Relaxed structures from a DFT study of SiMe3Cl adsorbed on Ge(100)-(2×1), with one OH and one H on each dimer, and every OH on the same side of the row

They can include metastable forms and reference structures, such as a clean host or a free molecule. Learned potentials proposed many of the starting structures, and made any amorphous part.

A slab (C3ClGe56H33O4Si), relaxed in r2SCAN+rVV10 with the first 32 atoms held:
98
Lattice="11.3135 0 0 0 11.3135 0 0 0 32" pbc="T T F"
H 3.679 0.85 5.012
H 9.329 0.845 5
H 4.81 1.982 5.005
H 10.466 1.981 5.005
H 0.845 3.673 5
H 6.507 3.678 5.011
H 1.98 4.81 5.005
H 7.639 4.811 5.005
H 3.673 6.502 5
H 9.335 6.507 5.012
H 4.809 7.638 5.005
H 10.467 7.639 5.005
H 0.85 9.335 5.012
H 6.502 9.33 5
H 1.982 10.467 5.005
H 7.637 10.466 5.005
Ge 2.828 0 5.94
Ge 8.485 0 5.94
Ge 0 2.828 5.94
Ge 5.657 2.828 5.94
Ge 2.828 5.657 5.94
Ge 8.485 5.657 5.94
Ge 0 8.485 5.94
Ge 5.657 8.485 5.94
Ge 1.414 1.414 7.354
Ge 7.071 1.414 7.354
Ge 4.243 4.243 7.354
Ge 9.899 4.243 7.354
Ge 1.414 7.071 7.354
Ge 7.071 7.071 7.354
Ge 4.243 9.899 7.354
Ge 9.899 9.899 7.354
Ge 11.294 0.024 8.76
Ge 2.805 2.847 8.761
Ge 8.511 2.821 8.759
Ge 0.006 5.632 8.762
Ge 5.639 5.681 8.762
Ge 2.861 8.471 8.757
Ge 8.461 8.503 8.764
Ge 5.671 11.28 8.758
Ge 4.231 1.395 10.085
Ge 7.091 4.267 10.097
Ge 9.877 7.055 10.104
Ge 1.434 9.913 10.084
Ge 9.902 1.425 10.245
Ge 1.399 4.236 10.246
Ge 4.256 7.083 10.252
Ge 7.057 9.885 10.255
Ge 5.7 2.787 11.4
Ge 0.041 8.453 11.406
Ge 2.816 0.013 11.5
Ge 8.452 5.688 11.536
Ge 8.479 0.003 11.672
Ge 11.301 2.834 11.728
Ge 2.825 5.66 11.665
Ge 5.66 8.479 11.755
Ge 4.344 4.155 12.866
Ge 10.001 9.821 12.881
Ge 7.014 1.483 13.005
Ge 9.811 4.318 13.04
Ge 1.359 7.135 12.997
Ge 4.161 9.974 13.038
Ge 1.459 1.356 13.075
Ge 7.119 7.022 13.165
Ge 3.416 2.344 14.194
Ge 9.128 8.012 14.243
Ge 0.49 10.741 14.247
Ge 5.148 0.528 14.268
Ge 7.961 3.33 14.301
Ge 6.124 5.046 14.275
Ge 10.825 6.167 14.272
Ge 2.296 8.995 14.277
H 5.508 0.218 15.73
H 8.316 2.932 15.74
H 11.203 5.839 15.726
H 2.63 8.611 15.727
O 3.209 3.133 15.819
O 5.373 5.268 15.895
O 9.092 8.827 15.862
O 11.221 11.106 15.901
H 4.645 4.63 15.986
H 5.276 7.681 15.995
H 6.516 8.959 16.122
H 10.522 10.468 16.117
H 2.811 2.553 16.475
H 8.967 8.157 16.552
C 5.758 8.392 16.667
H 5 9.098 17.02
Cl 8.066 6.266 17.435
Si 6.507 7.52 18.124
H 4.906 5.68 18.361
H 8.061 9.355 18.712
C 5.309 6.437 19.033
C 7.34 8.74 19.255
H 4.48 7.037 19.419
H 6.596 9.412 19.693
H 5.788 5.938 19.877
H 7.864 8.239 20.071

A slab (C3ClGe56H33O4Si), relaxed in r2SCAN+rVV10 with the first 32 atoms held:
98
Lattice="11.3135 0 0 0 11.3135 0 0 0 32" pbc="T T F"
H 3.679 0.85 5.012
H 9.329 0.845 5
H 4.81 1.982 5.005
H 10.466 1.981 5.005
H 0.845 3.673 5
H 6.507 3.678 5.011
H 1.98 4.81 5.005
H 7.639 4.811 5.005
H 3.673 6.502 5
H 9.335 6.507 5.012
H 4.809 7.638 5.005
H 10.467 7.639 5.005
H 0.85 9.335 5.012
H 6.502 9.33 5
H 1.982 10.467 5.005
H 7.637 10.466 5.005
Ge 2.828 0 5.94
Ge 8.485 0 5.94
Ge 0 2.828 5.94
Ge 5.657 2.828 5.94
Ge 2.828 5.657 5.94
Ge 8.485 5.657 5.94
Ge 0 8.485 5.94
Ge 5.657 8.485 5.94
Ge 1.414 1.414 7.354
Ge 7.071 1.414 7.354
Ge 4.243 4.243 7.354
Ge 9.899 4.243 7.354
Ge 1.414 7.071 7.354
Ge 7.071 7.071 7.354
Ge 4.243 9.899 7.354
Ge 9.899 9.899 7.354
Ge 11.29 0.018 8.761
Ge 8.491 2.804 8.762
Ge 2.811 2.852 8.761
Ge 0.033 5.643 8.757
Ge 5.634 5.675 8.764
Ge 2.843 8.452 8.758
Ge 8.466 8.509 8.76
Ge 5.683 11.306 8.759
Ge 4.262 1.438 10.097
Ge 7.049 4.227 10.104
Ge 9.919 7.085 10.084
Ge 1.403 9.88 10.085
Ge 9.884 1.407 10.246
Ge 7.073 9.91 10.245
Ge 1.428 4.254 10.252
Ge 4.229 7.056 10.255
Ge 8.527 5.625 11.406
Ge 2.872 11.272 11.4
Ge 5.623 2.86 11.536
Ge 11.301 8.499 11.499
Ge 8.473 0.005 11.728
Ge 11.311 2.832 11.665
Ge 5.65 8.488 11.672
Ge 2.832 5.65 11.755
Ge 1.516 1.326 12.867
Ge 7.174 6.993 12.881
Ge 6.983 1.49 13.04
Ge 9.845 4.306 12.997
Ge 1.333 7.146 13.036
Ge 4.186 9.968 13.006
Ge 9.945 9.841 13.075
Ge 4.29 4.193 13.166
Ge 6.3 5.184 14.241
Ge 8.976 7.912 14.247
Ge 0.588 10.828 14.195
Ge 5.133 0.502 14.301
Ge 3.295 2.217 14.277
Ge 7.997 3.339 14.271
Ge 10.783 6.166 14.277
Ge 2.321 9.011 14.268
H 5.488 0.104 15.741
H 8.375 3.01 15.724
H 11.119 5.783 15.727
H 2.679 8.698 15.73
O 0.383 0.304 15.819
O 2.546 2.438 15.898
O 6.267 5.998 15.861
O 8.395 8.278 15.901
H 1.815 1.801 15.987
H 2.445 4.84 16.049
H 7.695 7.64 16.117
H 3.685 6.12 16.161
H 6.151 5.324 16.549
H 11.3 11.037 16.477
C 2.942 5.544 16.717
H 2.192 6.244 17.098
Cl 5.268 3.407 17.402
Si 3.728 4.654 18.143
H 2.137 2.807 18.4
H 5.297 6.481 18.715
C 2.554 3.559 19.069
C 4.589 5.861 19.269
H 1.733 4.15 19.482
H 3.857 6.528 19.732
H 3.056 3.052 19.895
H 5.131 5.35 20.066

A slab (C3ClGe56H33O4Si), relaxed in r2SCAN+rVV10 with the first 32 atoms held:
98
Lattice="11.3135 0 0 0 11.3135 0 0 0 32" pbc="T T F"
H 3.679 0.85 5.012
H 9.329 0.845 5
H 4.81 1.982 5.005
H 10.466 1.981 5.005
H 0.845 3.673 5
H 6.507 3.678 5.011
H 1.98 4.81 5.005
H 7.639 4.811 5.005
H 3.673 6.502 5
H 9.335 6.507 5.012
H 4.809 7.638 5.005
H 10.467 7.639 5.005
H 0.85 9.335 5.012
H 6.502 9.33 5
H 1.982 10.467 5.005
H 7.637 10.466 5.005
Ge 2.828 0 5.94
Ge 8.485 0 5.94
Ge 0 2.828 5.94
Ge 5.657 2.828 5.94
Ge 2.828 5.657 5.94
Ge 8.485 5.657 5.94
Ge 0 8.485 5.94
Ge 5.657 8.485 5.94
Ge 1.414 1.414 7.354
Ge 7.071 1.414 7.354
Ge 4.243 4.243 7.354
Ge 9.899 4.243 7.354
Ge 1.414 7.071 7.354
Ge 7.071 7.071 7.354
Ge 4.243 9.899 7.354
Ge 9.899 9.899 7.354
Ge 11.287 0.02 8.759
Ge 8.496 2.804 8.762
Ge 2.814 2.851 8.76
Ge 0.028 5.643 8.76
Ge 5.634 5.673 8.762
Ge 2.842 8.457 8.76
Ge 8.464 8.512 8.758
Ge 5.682 11.302 8.761
Ge 4.26 1.432 10.098
Ge 7.056 4.23 10.101
Ge 9.911 7.089 10.084
Ge 1.4 9.889 10.086
Ge 9.887 1.407 10.249
Ge 1.429 4.25 10.247
Ge 7.074 9.905 10.249
Ge 4.233 7.058 10.251
Ge 8.51 5.644 11.415
Ge 2.85 11.29 11.413
Ge 5.646 2.842 11.521
Ge 11.302 8.497 11.492
Ge 8.477 0 11.73
Ge 0.003 2.83 11.669
Ge 2.834 5.651 11.739
Ge 5.651 8.482 11.68
Ge 1.506 1.336 12.915
Ge 7.158 6.99 12.929
Ge 9.846 4.317 12.972
Ge 1.336 7.145 13.026
Ge 4.172 9.966 12.985
Ge 6.994 1.479 13.054
Ge 4.308 4.184 13.113
Ge 9.953 9.837 13.072
Ge 0.581 10.817 14.221
Ge 5.114 0.494 14.28
Ge 3.316 2.257 14.273
Ge 8.019 3.346 14.256
Ge 6.278 5.149 14.259
Ge 10.793 6.159 14.272
Ge 8.99 7.913 14.255
Ge 2.324 9.005 14.265
H 5.434 0.034 15.708
H 8.465 3.064 15.694
H 11.145 5.768 15.716
H 2.698 8.668 15.719
O 0.334 0.236 15.861
O 2.704 2.647 15.912
O 6.122 5.862 15.912
O 8.435 8.319 15.919
H 1.999 2.027 16.146
H 7.795 0.056 16.205
H 7.747 7.688 16.177
H 11.145 10.972 16.445
H 5.983 5.173 16.575
H 9.082 1.108 16.819
C 8.283 0.424 17.11
Cl 5.924 2.651 17.289
H 8.732 10.866 17.6
H 5.331 10.788 18.147
Si 7.083 1.21 18.292
C 5.871 11.282 18.956
H 8.628 2.886 19.237
H 6.395 10.513 19.53
H 5.139 0.445 19.61
C 7.973 2.115 19.648
H 8.59 1.422 20.225
H 7.271 2.595 20.332

A slab (C3ClGe56H33O4Si), relaxed in r2SCAN+rVV10 with the first 32 atoms held:
98
Lattice="11.3135 0 0 0 11.3135 0 0 0 32" pbc="T T F"
H 3.679 0.85 5.012
H 9.329 0.845 5
H 4.81 1.982 5.005
H 10.466 1.981 5.005
H 0.845 3.673 5
H 6.507 3.678 5.011
H 1.98 4.81 5.005
H 7.639 4.811 5.005
H 3.673 6.502 5
H 9.335 6.507 5.012
H 4.809 7.638 5.005
H 10.467 7.639 5.005
H 0.85 9.335 5.012
H 6.502 9.33 5
H 1.982 10.467 5.005
H 7.637 10.466 5.005
Ge 2.828 0 5.94
Ge 8.485 0 5.94
Ge 0 2.828 5.94
Ge 5.657 2.828 5.94
Ge 2.828 5.657 5.94
Ge 8.485 5.657 5.94
Ge 0 8.485 5.94
Ge 5.657 8.485 5.94
Ge 1.414 1.414 7.354
Ge 7.071 1.414 7.354
Ge 4.243 4.243 7.354
Ge 9.899 4.243 7.354
Ge 1.414 7.071 7.354
Ge 7.071 7.071 7.354
Ge 4.243 9.899 7.354
Ge 9.899 9.899 7.354
Ge 11.29 0.019 8.76
Ge 8.493 2.805 8.761
Ge 2.809 2.854 8.761
Ge 0.029 5.645 8.76
Ge 5.633 5.676 8.762
Ge 2.843 8.454 8.759
Ge 8.466 8.508 8.761
Ge 5.684 11.301 8.758
Ge 4.261 1.434 10.088
Ge 7.053 4.232 10.1
Ge 9.914 7.085 10.092
Ge 1.403 9.883 10.086
Ge 9.889 1.409 10.243
Ge 7.074 9.905 10.246
Ge 1.428 4.258 10.252
Ge 4.231 7.058 10.255
Ge 8.516 5.632 11.42
Ge 2.866 11.281 11.4
Ge 5.63 2.853 11.515
Ge 11.304 8.499 11.501
Ge 8.479 0.004 11.72
Ge 11.31 2.837 11.667
Ge 5.654 8.481 11.678
Ge 2.831 5.656 11.755
Ge 1.512 1.335 12.876
Ge 7.155 6.979 12.918
Ge 6.994 1.493 13.022
Ge 9.845 4.312 12.999
Ge 1.335 7.152 13.045
Ge 4.183 9.967 12.992
Ge 4.295 4.181 13.134
Ge 9.945 9.843 13.073
Ge 8.979 7.915 14.247
Ge 0.586 10.835 14.197
Ge 5.144 0.5 14.271
Ge 3.314 2.218 14.263
Ge 8.004 3.335 14.273
Ge 6.274 5.139 14.262
Ge 10.783 6.17 14.281
Ge 2.32 9.028 14.267
H 5.493 0.113 15.718
H 8.377 2.986 15.723
H 11.107 5.79 15.732
H 2.679 8.747 15.733
O 0.4 0.296 15.832
O 2.659 2.413 15.93
O 8.438 8.311 15.914
H 1.944 1.765 16.049
O 6.144 5.759 15.954
Cl 2.931 5.772 16.159
H 5.212 5.924 16.162
H 7.758 7.676 16.182
H 11.308 11.024 16.48
H 1.025 3.509 17.624
H 4.131 3.038 17.749
H 5.207 4.38 18.181
H 0.372 5.037 18.235
Si 2.838 5.079 18.154
C 4.249 3.904 18.401
C 1.168 4.301 18.36
H 3.979 7.098 19.017
H 2.226 7.327 18.983
C 3.019 6.609 19.197
H 4.27 3.561 19.439
H 1.073 3.866 19.358
H 2.966 6.353 20.259

A slab (C3ClGe56H33O4Si), relaxed in r2SCAN+rVV10 with the first 32 atoms held:
98
Lattice="11.3135 0 0 0 11.3135 0 0 0 32" pbc="T T F"
H 3.679 0.85 5.012
H 9.329 0.845 5
H 4.81 1.982 5.005
H 10.466 1.981 5.005
H 0.845 3.673 5
H 6.507 3.678 5.011
H 1.98 4.81 5.005
H 7.639 4.811 5.005
H 3.673 6.502 5
H 9.335 6.507 5.012
H 4.809 7.638 5.005
H 10.467 7.639 5.005
H 0.85 9.335 5.012
H 6.502 9.33 5
H 1.982 10.467 5.005
H 7.637 10.466 5.005
Ge 2.828 0 5.94
Ge 8.485 0 5.94
Ge 0 2.828 5.94
Ge 5.657 2.828 5.94
Ge 2.828 5.657 5.94
Ge 8.485 5.657 5.94
Ge 0 8.485 5.94
Ge 5.657 8.485 5.94
Ge 1.414 1.414 7.354
Ge 7.071 1.414 7.354
Ge 4.243 4.243 7.354
Ge 9.899 4.243 7.354
Ge 1.414 7.071 7.354
Ge 7.071 7.071 7.354
Ge 4.243 9.899 7.354
Ge 9.899 9.899 7.354
Ge 11.294 0.024 8.758
Ge 8.514 2.817 8.755
Ge 2.803 2.851 8.761
Ge 0.011 5.632 8.766
Ge 5.64 5.679 8.759
Ge 2.856 8.473 8.758
Ge 8.464 8.496 8.762
Ge 5.666 11.289 8.763
Ge 4.233 1.416 10.097
Ge 7.093 4.26 10.088
Ge 9.882 7.055 10.11
Ge 1.424 9.912 10.088
Ge 9.906 1.424 10.242
Ge 4.245 7.072 10.243
Ge 7.056 9.878 10.241
Ge 1.412 4.242 10.254
Ge 5.699 2.816 11.421
Ge 0.033 8.457 11.423
Ge 2.808 0.025 11.491
Ge 8.454 5.67 11.53
Ge 8.484 11.298 11.65
Ge 11.303 2.844 11.725
Ge 2.845 5.654 11.691
Ge 5.645 8.471 11.731
Ge 4.414 4.215 12.943
Ge 9.98 9.82 12.901
Ge 7.018 1.451 12.968
Ge 1.349 7.122 13.002
Ge 4.143 9.965 13.015
Ge 1.458 1.372 13.077
Ge 9.819 4.317 13.052
Ge 7.134 7.042 13.132
Ge 3.46 2.331 14.145
Ge 5.164 0.495 14.239
Ge 0.471 10.764 14.234
Ge 8.018 3.221 14.304
Ge 10.812 6.176 14.292
Ge 9.107 8.003 14.268
Ge 2.26 9.018 14.251
Ge 6.314 5.049 14.374
H 4.996 8.011 15.397
H 5.512 0.191 15.707
H 8.365 2.778 15.726
H 11.221 5.842 15.73
H 2.574 8.697 15.718
O 3.333 3.112 15.822
H 4.444 4.298 15.944
O 8.984 8.793 15.884
O 11.233 11.119 15.903
O 5.116 5.05 15.983
H 10.525 10.497 16.133
H 2.397 6.231 16.218
Cl 8.003 5.824 16.302
H 3.143 2.49 16.531
C 5.259 7.907 16.453
H 8.741 8.094 16.513
H 6.334 8.047 16.551
H 4.752 8.715 16.987
Si 4.7 6.273 17.133
C 2.846 6.146 17.21
H 2.525 5.191 17.633
H 2.429 6.943 17.831
H 6.541 5.877 18.724
C 5.453 5.855 18.772
H 5.141 4.861 19.102
H 5.119 6.571 19.527

A slab (C3ClGe56H33O4Si), relaxed in r2SCAN+rVV10 with the first 32 atoms held:
98
Lattice="11.3135 0 0 0 11.3135 0 0 0 32" pbc="T T F"
H 3.679 0.85 5.012
H 9.329 0.845 5
H 4.81 1.982 5.005
H 10.466 1.981 5.005
H 0.845 3.673 5
H 6.507 3.678 5.011
H 1.98 4.81 5.005
H 7.639 4.811 5.005
H 3.673 6.502 5
H 9.335 6.507 5.012
H 4.809 7.638 5.005
H 10.467 7.639 5.005
H 0.85 9.335 5.012
H 6.502 9.33 5
H 1.982 10.467 5.005
H 7.637 10.466 5.005
Ge 2.828 0 5.94
Ge 8.485 0 5.94
Ge 0 2.828 5.94
Ge 5.657 2.828 5.94
Ge 2.828 5.657 5.94
Ge 8.485 5.657 5.94
Ge 0 8.485 5.94
Ge 5.657 8.485 5.94
Ge 1.414 1.414 7.354
Ge 7.071 1.414 7.354
Ge 4.243 4.243 7.354
Ge 9.899 4.243 7.354
Ge 1.414 7.071 7.354
Ge 7.071 7.071 7.354
Ge 4.243 9.899 7.354
Ge 9.899 9.899 7.354
Ge 11.292 0.019 8.759
Ge 8.493 2.811 8.763
Ge 2.809 2.852 8.76
Ge 0.021 5.644 8.758
Ge 5.638 5.676 8.764
Ge 2.853 8.453 8.757
Ge 8.463 8.508 8.763
Ge 5.683 11.296 8.758
Ge 4.251 1.419 10.086
Ge 7.063 4.246 10.111
Ge 9.906 7.081 10.095
Ge 1.416 9.886 10.076
Ge 9.883 1.409 10.24
Ge 1.419 4.255 10.244
Ge 4.254 7.07 10.258
Ge 7.064 9.896 10.254
Ge 2.873 11.264 11.418
Ge 5.64 2.834 11.493
Ge 8.496 5.663 11.46
Ge 0.002 8.497 11.472
Ge 11.304 2.833 11.665
Ge 2.828 5.67 11.717
Ge 5.658 8.486 11.726
Ge 8.476 11.31 11.712
Ge 1.489 1.315 12.873
Ge 6.979 1.472 13.024
Ge 9.849 4.319 12.998
Ge 7.176 7.029 13.019
Ge 1.349 7.159 13.018
Ge 9.953 9.826 13.03
Ge 4.178 9.959 13.043
Ge 4.255 4.152 13.069
Ge 3.29 2.211 14.24
Ge 6.249 5.081 14.16
Ge 0.559 10.816 14.192
Ge 5.128 0.505 14.297
Ge 8.015 3.308 14.265
Ge 10.837 6.15 14.28
Ge 9.075 7.916 14.306
Ge 2.302 9.018 14.285
H 8.348 3.003 15.733
H 11.209 5.764 15.719
H 5.475 0.188 15.754
O 0.309 0.269 15.815
Cl 5.714 8.511 15.772
H 2.609 8.694 15.751
O 2.649 2.535 15.89
O 5.931 5.723 15.932
H 5.877 6.793 15.886
H 2.897 5.044 16
O 8.8 8.316 16.019
H 1.909 1.931 16.059
H 7.851 8.52 16.142
H 5.306 2.812 16.371
H 11.187 10.989 16.437
H 3.131 6.591 16.849
C 3.251 5.507 16.923
C 5.441 3.304 17.337
Si 5.026 5.107 17.267
H 6.474 3.152 17.656
H 2.606 5.143 17.725
H 4.781 2.787 18.036
H 5.496 7.114 18.609
C 5.672 6.043 18.73
H 6.745 5.888 18.857
H 5.172 5.718 19.645
